Relaxed structures: P42/mnm IrO2(110) on Fd-3m Ge(100)

4 cells of IrO2(110) on 5 of Ge(100), with [1-1-2] along [01-3]; the film is strained by +0.1% and +0.1% in the plane and +0.1% along its normal. The learned potential PET-MAD placed the film on the substrate, for up to three pairs of terminations. DFT then relaxed up to 6 Å on each side of the interface, with the rest of the substrate held and the rest of the film rigid, and the same atoms of each slab alone.

The strained slab of P42/mnm IrO2(110) alone (32 Ir and 64 O atoms), relaxed in r2SCAN+rVV10:
96
Lattice="4.0008 8.0016 0 -8.0016 4.0008 0 0 0 25.6" pbc="T T F"
O -0.968 2.947 6.854
O -1.969 5.947 6.854
O -2.969 8.948 6.854
O -3.969 11.948 6.855
Ir -0.469 1.446 8.021
O -5.617 3.064 8.012
O -3.323 3.829 8.015
Ir -1.469 4.447 8.02
O 0.384 5.064 8.012
O 2.678 5.83 8.015
O -6.618 6.065 8.012
O -4.323 6.83 8.015
Ir -2.469 7.447 8.02
O -0.616 8.065 8.012
O 1.678 8.83 8.015
Ir -3.469 10.448 8.02
Ir -4.97 4.947 8.103
Ir 1.032 6.948 8.103
Ir -5.969 7.948 8.103
Ir 0.032 9.948 8.103
O -0.975 2.945 9.251
O -1.976 5.944 9.252
O -2.975 8.945 9.251
O -3.976 11.946 9.251
O -5.008 4.933 10.015
O 0.993 6.933 10.015
O -6.009 7.933 10.015
O -0.007 9.934 10.015
O -1.634 1.057 11.199
O 0.661 1.822 11.21
Ir -0.985 2.94 11.203
Ir -4.486 3.439 11.217
O -2.633 4.058 11.199
O -0.339 4.822 11.21
Ir 1.515 5.44 11.217
Ir -1.986 5.941 11.203
Ir -5.486 6.44 11.217
O -3.633 7.059 11.199
O -1.34 7.823 11.21
Ir 0.514 8.44 11.217
Ir -2.986 8.942 11.203
O -4.634 10.059 11.199
O -2.339 10.824 11.21
Ir -3.986 11.942 11.203
O -4.986 4.94 12.428
O 1.016 6.94 12.428
O -5.986 7.94 12.428
O 0.015 9.941 12.428
O -0.984 2.941 13.172
O -1.984 5.941 13.172
O -2.984 8.942 13.172
O -3.984 11.943 13.172
Ir -0.485 1.44 14.391
O -5.639 3.057 14.407
O -3.335 3.825 14.39
Ir -1.485 4.44 14.391
Ir -4.986 4.943 14.395
O 0.362 5.057 14.407
O 2.666 5.825 14.39
O -6.639 6.058 14.407
O -4.335 6.825 14.39
Ir 1.015 6.943 14.395
Ir -2.485 7.441 14.391
Ir -5.986 7.943 14.395
O -0.638 8.058 14.407
O 1.666 8.826 14.39
Ir 0.015 9.944 14.395
Ir -3.486 10.441 14.391
O -1.005 2.934 15.588
O -2.005 5.934 15.588
O -3.006 8.935 15.588
O -4.006 11.936 15.588
O -4.97 4.95 16.34
O 1.031 6.951 16.34
O -5.971 7.951 16.34
O 0.031 9.951 16.34
Ir -0.967 2.952 17.506
Ir -1.967 5.953 17.506
Ir -2.967 8.953 17.506
Ir -3.968 11.954 17.506
O -1.609 1.07 17.634
O 0.674 1.83 17.626
Ir -4.468 3.452 17.592
O -2.609 4.07 17.634
O -0.326 4.831 17.626
Ir 1.534 5.452 17.592
Ir -5.468 6.452 17.592
O -3.609 7.071 17.634
O -1.326 7.832 17.626
Ir 0.533 8.453 17.592
O -4.609 10.072 17.634
O -2.326 10.832 17.626
O -4.971 4.951 18.738
O 1.03 6.951 18.738
O -5.972 7.952 18.738
O 0.03 9.952 18.738
